Relaxed point defects in Ir3Si5 (P21/c)

Each is one defect in a periodic cell, named by the atoms that it adds and removes. Nearby atoms may have rearranged, and its site needn't be the most stable one. Unless it was free, the lattice is the bulk crystal's, which may come from another functional.

One interstitial Fe atom (FeIr48Si80, charge +2), relaxed in HSE06:
129
Lattice="-5.1598 0 10.3474 -12.8536 0 0.0011 0 -14.2235 0" pbc="T T T"
Fe -6.432 0.001 0.003
Ir -7.937 -9.477 0.078
Ir -1.542 -9.449 0.068
Si -10.636 -0.909 0.111
Si -4.129 -0.947 0.142
Si -7.272 -4.891 0.706
Si -0.816 -4.858 0.698
Si -8.476 -7.274 0.784
Si -2.042 -7.251 0.789
Si -13.028 -12.079 0.938
Si -6.576 -11.95 0.925
Ir -4.288 -12.831 1.129
Ir -10.606 -8.454 1.069
Ir -4.177 -8.431 1.072
Si -7.933 -1.66 1.148
Si -1.443 -1.619 1.125
Ir -10.692 -12.829 1.154
Ir -12.02 -2.38 1.385
Ir -5.581 -2.331 1.391
Si -9.641 -10.655 1.499
Si -3.217 -10.651 1.491
Si -11.599 -6.313 1.7
Si -5.171 -6.294 1.699
Si -12.879 -8.675 1.778
Si -6.441 -8.659 1.793
Si -10.288 -4.006 1.994
Si -3.871 -3.99 1.99
Si -12.269 -0.178 2.112
Si -5.8 -0.15 2.248
Ir -8.105 -13.621 2.321
Ir -1.719 -13.61 2.329
Ir -7.991 -3.601 2.536
Ir -1.575 -3.595 2.524
Ir -13.875 -10.705 2.645
Ir -7.448 -10.692 2.667
Ir -13.737 -6.496 2.825
Ir -7.312 -6.494 2.819
Si -9.607 -7.292 3.05
Si -3.175 -7.284 3.055
Si -11.585 -11.091 3.188
Si -5.18 -11.064 3.244
Si -8.991 -1.572 3.398
Si -2.569 -1.568 3.389
Si -10.256 -13.417 3.45
Si -3.827 -13.402 3.482
Si -12.234 -3.552 3.681
Si -5.808 -3.539 3.696
Ir -9.843 -9.487 3.795
Ir -3.419 -9.486 3.788
Ir -11.185 -5.726 4.02
Ir -4.755 -5.711 4.018
Si -13.984 -8.721 4.051
Si -7.563 -8.705 4.059
Ir -11.254 -1.334 4.091
Ir -4.83 -1.333 4.132
Si -8.849 -4.991 4.235
Si -2.415 -4.979 4.236
Si -13.4 -0.146 4.364
Si -6.983 -0.145 4.413
Si -14.623 -11.958 4.471
Si -8.184 -11.958 4.484
Si -11.233 -8.02 5.077
Si -4.8 -8.009 5.076
Ir -13.899 -2.342 5.095
Ir -7.486 -2.332 5.115
Ir -10.533 -11.895 5.231
Ir -4.118 -11.883 5.251
Si -13.216 -6.216 5.271
Si -6.784 -6.206 5.27
Si -11.033 -14.081 5.934
Si -9.834 -2.273 5.858
Si -3.395 -2.267 5.875
Si -4.617 -14.079 5.982
Si -15.601 -9.246 6.111
Si -9.168 -9.235 6.111
Ir -13.186 -12.892 6.214
Ir -6.763 -12.892 6.255
Ir -13.262 -8.515 6.328
Ir -6.832 -8.5 6.326
Si -10.454 -5.52 6.287
Si -4.033 -5.503 6.294
Ir -14.598 -4.739 6.559
Ir -8.174 -4.738 6.552
Si -12.208 -10.687 6.651
Si -5.782 -10.674 6.666
Si -9.025 -12.651 6.947
Si -14.19 -0.822 6.864
Si -7.764 -0.809 6.896
Si -15.448 -12.658 6.957
Si -12.838 -3.157 7.107
Si -6.432 -3.134 7.159
Si -14.842 -6.942 7.291
Si -8.41 -6.933 7.296
Ir -10.705 -7.731 7.527
Ir -4.28 -7.729 7.521
Ir -10.568 -3.534 7.679
Ir -4.141 -3.521 7.702
Ir -16.441 -10.63 7.823
Ir -10.024 -10.624 7.811
Ir -16.298 -0.616 8.018
Ir -9.912 -0.604 8.029
Si -12.217 -14.075 8.099
Si -5.747 -14.048 8.234
Si -14.145 -10.236 8.356
Si -7.728 -10.219 8.352
Si -12.846 -7.932 8.646
Si -6.418 -7.912 8.646
Si -11.576 -5.566 8.552
Si -5.139 -5.55 8.568
Si -8.375 -3.57 8.847
Si -14.8 -3.575 8.856
Ir -12.434 -11.895 8.956
Ir -5.996 -11.846 8.961
Si -16.573 -12.607 9.221
Si -10.083 -12.567 9.196
Ir -13.728 -1.395 9.216
Ir -7.324 -1.396 9.192
Ir -13.84 -5.794 9.274
Ir -7.411 -5.772 9.277
Si -11.438 -2.275 9.421
Si -4.988 -2.147 9.409
Si -17.201 -9.367 9.648
Si -10.745 -9.334 9.64
Si -15.976 -6.975 9.557
Si -9.542 -6.951 9.562
Si -13.885 -13.279 10.206
Si -7.38 -13.316 10.235
Ir -16.475 -4.776 10.278
Ir -10.08 -4.747 10.268

One interstitial Fe atom (FeIr48Si80, charge +1, atomic moments summing to 1.2 μB), loosely relaxed in HSE06:
129
Lattice="-5.1598 0 10.3474 -12.8536 0 0.0011 0 -14.2235 0" pbc="T T T"
Fe -6.43 -0.001 0
Ir -7.94 -9.467 0.079
Ir -1.535 -9.443 0.071
Si -10.629 -0.915 0.103
Si -4.156 -0.931 0.155
Si -7.267 -4.885 0.703
Si -0.818 -4.86 0.695
Si -8.474 -7.268 0.788
Si -2.042 -7.247 0.789
Si -13.02 -12.085 0.94
Si -6.569 -11.975 0.915
Ir -10.678 -12.833 1.148
Ir -10.604 -8.454 1.073
Ir -4.176 -8.432 1.074
Si -7.918 -1.652 1.122
Si -1.443 -1.611 1.125
Ir -4.247 -12.795 1.162
Ir -12.023 -2.382 1.382
Ir -5.576 -2.363 1.415
Si -9.632 -10.659 1.493
Si -3.201 -10.638 1.494
Si -11.595 -6.314 1.703
Si -5.171 -6.297 1.702
Si -12.874 -8.67 1.781
Si -6.44 -8.663 1.794
Si -10.288 -4.002 1.991
Si -3.864 -3.997 1.987
Si -12.259 -0.179 2.111
Si -5.789 -0.159 2.227
Ir -8.11 -13.622 2.336
Ir -1.697 -13.602 2.342
Ir -7.991 -3.6 2.532
Ir -1.571 -3.594 2.52
Ir -13.867 -10.699 2.646
Ir -7.441 -10.698 2.659
Ir -13.737 -6.492 2.825
Ir -7.31 -6.494 2.823
Si -9.604 -7.293 3.053
Si -3.175 -7.283 3.057
Si -11.575 -11.097 3.178
Si -5.153 -11.094 3.202
Si -8.984 -1.57 3.388
Si -2.562 -1.564 3.39
Si -10.254 -13.42 3.453
Si -3.82 -13.406 3.485
Si -12.232 -3.549 3.681
Si -5.806 -3.54 3.697
Ir -9.836 -9.492 3.796
Ir -3.41 -9.486 3.795
Ir -11.183 -5.723 4.022
Ir -4.757 -5.712 4.022
Si -13.981 -8.718 4.052
Si -7.557 -8.715 4.057
Ir -11.249 -1.337 4.091
Ir -4.826 -1.333 4.126
Si -8.848 -4.986 4.233
Si -2.418 -4.977 4.232
Si -13.391 -0.148 4.368
Si -6.976 -0.146 4.407
Si -14.619 -11.961 4.471
Si -8.182 -11.963 4.479
Si -11.228 -8.018 5.075
Si -4.799 -8.011 5.076
Ir -13.899 -2.344 5.096
Ir -7.484 -2.332 5.115
Ir -10.533 -11.893 5.231
Ir -4.117 -11.881 5.251
Si -13.217 -6.214 5.27
Si -6.788 -6.207 5.271
Si -11.04 -14.079 5.94
Si -9.835 -2.263 5.866
Si -3.398 -2.264 5.875
Si -4.626 -14.077 5.978
Si -15.599 -9.248 6.115
Si -9.168 -9.24 6.113
Ir -13.191 -12.892 6.22
Ir -6.768 -12.889 6.255
Ir -13.259 -8.513 6.325
Ir -6.833 -8.502 6.325
Si -10.46 -5.511 6.29
Si -4.035 -5.508 6.294
Si -12.211 -10.685 6.649
Ir -14.606 -4.74 6.551
Ir -8.181 -4.734 6.551
Si -5.786 -10.676 6.664
Si -14.196 -0.819 6.862
Si -7.763 -0.805 6.894
Si -15.454 -12.661 6.956
Si -9.033 -12.655 6.958
Si -12.864 -3.131 7.145
Si -6.443 -3.128 7.168
Si -14.842 -6.942 7.29
Si -8.413 -6.933 7.294
Ir -10.706 -7.731 7.523
Ir -4.28 -7.733 7.521
Ir -10.576 -3.527 7.687
Ir -4.151 -3.527 7.699
Ir -16.447 -10.631 7.825
Ir -10.027 -10.626 7.814
Ir -16.319 -0.624 8.004
Ir -9.907 -0.603 8.012
Si -12.228 -14.066 8.119
Si -5.758 -14.047 8.236
Si -14.154 -10.228 8.36
Si -7.729 -10.224 8.356
Si -12.846 -7.928 8.645
Si -6.421 -7.912 8.644
Si -11.577 -5.563 8.553
Si -5.142 -5.556 8.565
Ir -12.44 -11.862 8.931
Si -14.816 -3.588 8.852
Si -8.386 -3.567 8.853
Ir -5.993 -11.843 8.964
Si -16.573 -12.615 9.221
Si -10.098 -12.574 9.224
Ir -13.77 -1.432 9.185
Ir -7.338 -1.393 9.199
Ir -13.84 -5.794 9.272
Ir -7.413 -5.771 9.274
Si -11.447 -2.25 9.431
Si -4.996 -2.14 9.406
Si -10.75 -9.341 9.644
Si -15.974 -6.978 9.557
Si -9.543 -6.957 9.559
Si -17.199 -9.366 9.651
Si -13.86 -13.294 10.192
Si -7.388 -13.31 10.243
Ir -16.482 -4.783 10.276
Ir -10.077 -4.759 10.268

One interstitial Fe atom (FeIr48Si80, atomic moments summing to 2 μB), relaxed in HSE06:
129
Lattice="-5.1598 0 10.3474 -12.8536 0 0.0011 0 -14.2235 0" pbc="T T T"
Fe -6.446 -14.218 0.012
Ir -7.948 -9.455 0.076
Ir -1.533 -9.442 0.068
Si -10.624 -0.91 0.104
Si -4.181 -0.93 0.128
Si -7.258 -4.87 0.701
Si -0.818 -4.859 0.696
Si -8.47 -7.261 0.79
Si -2.043 -7.249 0.789
Si -13.021 -12.09 0.94
Si -6.576 -12.001 0.92
Ir -10.681 -12.832 1.15
Ir -10.603 -8.448 1.073
Ir -4.176 -8.434 1.072
Si -7.907 -1.63 1.121
Si -1.446 -1.611 1.122
Ir -4.23 -12.796 1.172
Ir -12.022 -2.38 1.381
Ir -5.571 -2.394 1.418
Si -9.629 -10.659 1.494
Si -3.199 -10.639 1.49
Si -11.595 -6.312 1.704
Si -5.17 -6.3 1.704
Si -12.873 -8.671 1.781
Si -6.442 -8.663 1.79
Si -10.287 -3.994 1.991
Si -3.853 -3.994 1.983
Si -12.258 -0.179 2.113
Si -5.801 -0.17 2.218
Ir -1.694 -13.604 2.345
Ir -8.133 -13.608 2.388
Ir -7.994 -3.596 2.532
Ir -1.565 -3.596 2.524
Ir -13.864 -10.7 2.644
Ir -7.438 -10.694 2.655
Ir -13.738 -6.493 2.824
Ir -7.311 -6.492 2.825
Si -9.602 -7.289 3.054
Si -3.175 -7.287 3.055
Si -11.575 -11.097 3.181
Si -5.148 -11.103 3.189
Si -8.985 -1.561 3.391
Si -2.56 -1.566 3.39
Si -10.269 -13.415 3.465
Si -3.823 -13.414 3.482
Si -12.228 -3.546 3.686
Si -5.8 -3.548 3.693
Ir -9.839 -9.486 3.792
Ir -3.409 -9.485 3.794
Ir -11.183 -5.724 4.021
Ir -4.755 -5.723 4.023
Si -13.981 -8.72 4.05
Si -7.556 -8.718 4.055
Ir -11.255 -1.333 4.095
Ir -4.822 -1.339 4.123
Si -8.846 -4.978 4.235
Si -2.419 -4.976 4.231
Si -13.392 -0.147 4.374
Si -6.975 -0.148 4.407
Si -14.619 -11.963 4.469
Si -8.19 -11.978 4.471
Si -11.228 -8.016 5.076
Si -4.799 -8.016 5.078
Ir -13.9 -2.342 5.1
Ir -7.476 -2.342 5.108
Ir -10.542 -11.884 5.239
Ir -4.116 -11.884 5.246
Si -13.218 -6.21 5.268
Si -6.789 -6.21 5.271
Si -11.041 -14.078 5.94
Si -3.397 -2.263 5.877
Si -9.828 -2.25 5.873
Si -4.624 -14.079 5.972
Si -15.598 -9.249 6.114
Si -9.17 -9.247 6.111
Ir -13.195 -12.888 6.223
Ir -6.761 -12.892 6.252
Ir -13.262 -8.503 6.322
Ir -6.833 -8.502 6.325
Si -10.461 -5.508 6.291
Si -4.036 -5.506 6.295
Ir -14.607 -4.741 6.552
Ir -8.177 -4.74 6.554
Si -12.217 -10.678 6.653
Si -5.789 -10.68 6.66
Si -14.193 -0.811 6.864
Si -7.75 -0.81 6.882
Si -15.456 -12.659 6.957
Si -9.032 -12.663 6.954
Si -12.869 -3.122 7.158
Si -6.442 -3.127 7.165
Si -14.842 -6.939 7.291
Si -8.414 -6.936 7.293
Ir -10.705 -7.733 7.521
Ir -4.279 -7.733 7.523
Ir -10.577 -3.531 7.691
Ir -4.152 -3.526 7.702
Ir -16.451 -10.63 7.822
Ir -10.022 -10.629 7.814
Ir -16.323 -0.622 8.001
Ir -9.887 -0.617 7.967
Si -12.214 -14.056 8.131
Si -5.759 -14.046 8.233
Si -14.164 -10.229 8.362
Si -7.73 -10.232 8.356
Si -12.846 -7.926 8.642
Si -6.421 -7.915 8.642
Si -11.574 -5.561 8.556
Si -5.143 -5.555 8.565
Ir -12.445 -11.831 8.925
Si -14.818 -3.587 8.856
Si -8.387 -3.567 8.853
Ir -5.995 -11.846 8.965
Si -16.571 -12.615 9.223
Si -10.112 -12.595 9.224
Ir -13.787 -1.432 9.171
Ir -7.335 -1.394 9.196
Ir -13.84 -5.792 9.273
Ir -7.413 -5.778 9.273
Si -11.439 -2.221 9.426
Si -4.996 -2.135 9.406
Si -10.757 -9.355 9.644
Si -15.973 -6.977 9.557
Si -9.546 -6.965 9.556
Si -17.198 -9.367 9.651
Si -13.837 -13.293 10.217
Si -7.391 -13.316 10.243
Ir -16.483 -4.784 10.278
Ir -10.067 -4.771 10.271

One interstitial Fe atom (FeIr48Si80, charge +3, atomic moments summing to 1.4 μB), loosely relaxed in HSE06:
129
Lattice="-5.1598 0 10.3474 -12.8536 0 0.0011 0 -14.2235 0" pbc="T T T"
Ir -7.91 -9.453 0.077
Ir -1.511 -9.438 0.062
Si -10.613 -0.944 0.105
Si -4.218 -0.922 0.101
Fe -11.785 -10.719 0.422
Si -7.248 -4.852 0.701
Si -0.826 -4.849 0.697
Si -8.455 -7.261 0.774
Si -2.047 -7.236 0.78
Si -6.595 -12.092 0.936
Si -13.18 -12.311 0.989
Ir -10.632 -12.906 1.144
Ir -4.151 -8.452 1.069
Ir -10.593 -8.431 1.085
Si -7.873 -1.617 1.125
Si -1.462 -1.641 1.127
Ir -4.255 -12.834 1.157
Ir -12.026 -2.394 1.38
Ir -5.594 -2.385 1.386
Si -9.553 -10.666 1.547
Si -3.197 -10.661 1.461
Si -11.591 -6.289 1.705
Si -5.164 -6.304 1.699
Si -6.424 -8.664 1.799
Si -12.879 -8.625 1.805
Si -10.276 -3.982 1.983
Si -3.856 -3.994 1.986
Si -12.24 -0.21 2.14
Si -5.83 -0.187 2.12
Ir -8.107 -13.611 2.358
Ir -1.727 -13.645 2.379
Ir -7.994 -3.597 2.529
Ir -1.569 -3.607 2.53
Ir -13.848 -10.709 2.642
Ir -7.415 -10.711 2.66
Ir -13.738 -6.498 2.824
Ir -7.315 -6.501 2.815
Si -9.603 -7.291 3.058
Si -3.174 -7.288 3.059
Si -5.119 -11.121 3.163
Si -11.605 -11.08 3.285
Si -8.984 -1.564 3.395
Si -2.572 -1.589 3.397
Si -10.26 -13.425 3.473
Si -3.852 -13.429 3.488
Si -12.228 -3.555 3.694
Si -5.801 -3.546 3.691
Ir -9.836 -9.49 3.797
Ir -3.408 -9.493 3.789
Ir -11.181 -5.729 4.023
Ir -4.758 -5.72 4.014
Si -13.987 -8.726 4.061
Si -7.55 -8.718 4.052
Ir -11.258 -1.348 4.108
Ir -4.837 -1.338 4.106
Si -8.845 -4.974 4.23
Si -2.418 -4.977 4.237
Si -13.395 -0.163 4.397
Si -6.959 -0.144 4.396
Si -14.598 -11.978 4.472
Si -8.159 -11.988 4.483
Si -11.221 -8.011 5.085
Si -4.801 -8.005 5.056
Ir -13.902 -2.354 5.104
Ir -7.475 -2.341 5.102
Ir -10.515 -11.892 5.258
Ir -4.084 -11.872 5.258
Si -13.211 -6.213 5.269
Si -6.789 -6.203 5.261
Si -9.824 -2.265 5.875
Si -3.396 -2.255 5.873
Si -11.037 -14.094 5.963
Si -4.611 -14.084 5.962
Si -15.602 -9.264 6.109
Si -9.164 -9.254 6.115
Ir -13.167 -12.895 6.244
Ir -6.732 -12.891 6.264
Ir -13.259 -8.521 6.33
Ir -6.832 -8.5 6.318
Si -10.46 -5.495 6.29
Si -4.03 -5.47 6.278
Ir -8.171 -4.729 6.549
Ir -14.593 -4.734 6.554
Si -12.193 -10.688 6.66
Si -5.781 -10.679 6.65
Si -14.164 -0.82 6.88
Si -7.747 -0.817 6.88
Si -15.43 -12.668 6.958
Si -9.009 -12.677 6.973
Si -12.849 -3.134 7.15
Si -6.426 -3.128 7.146
Si -14.829 -6.929 7.272
Si -8.428 -6.924 7.266
Ir -10.695 -7.736 7.52
Ir -4.277 -7.7 7.481
Ir -10.569 -3.523 7.699
Ir -4.142 -3.509 7.699
Ir -16.428 -10.638 7.845
Ir -10.006 -10.638 7.821
Ir -16.313 -0.626 8
Ir -9.89 -0.623 8.003
Si -12.179 -14.056 8.227
Si -5.757 -14.063 8.23
Si -14.123 -10.218 8.33
Si -7.728 -10.244 8.356
Si -5.153 -5.519 8.547
Si -12.829 -7.916 8.646
Si -6.48 -7.88 8.61
Si -11.562 -5.553 8.555
Si -14.801 -3.567 8.854
Si -8.382 -3.562 8.858
Ir -12.422 -11.853 8.96
Ir -5.994 -11.854 8.972
Si -16.553 -12.69 9.202
Si -10.145 -12.621 9.227
Ir -13.751 -1.404 9.195
Ir -7.341 -1.394 9.202
Ir -13.828 -5.776 9.267
Ir -7.419 -5.769 9.267
Si -17.264 -9.059 9.437
Si -11.421 -2.152 9.408
Si -5.001 -2.141 9.409
Si -10.74 -9.364 9.637
Si -9.547 -6.968 9.559
Si -15.937 -6.923 9.56
Si -13.783 -13.349 10.247
Si -7.442 -13.345 10.21
Ir -16.493 -4.765 10.272
Ir -10.06 -4.774 10.273
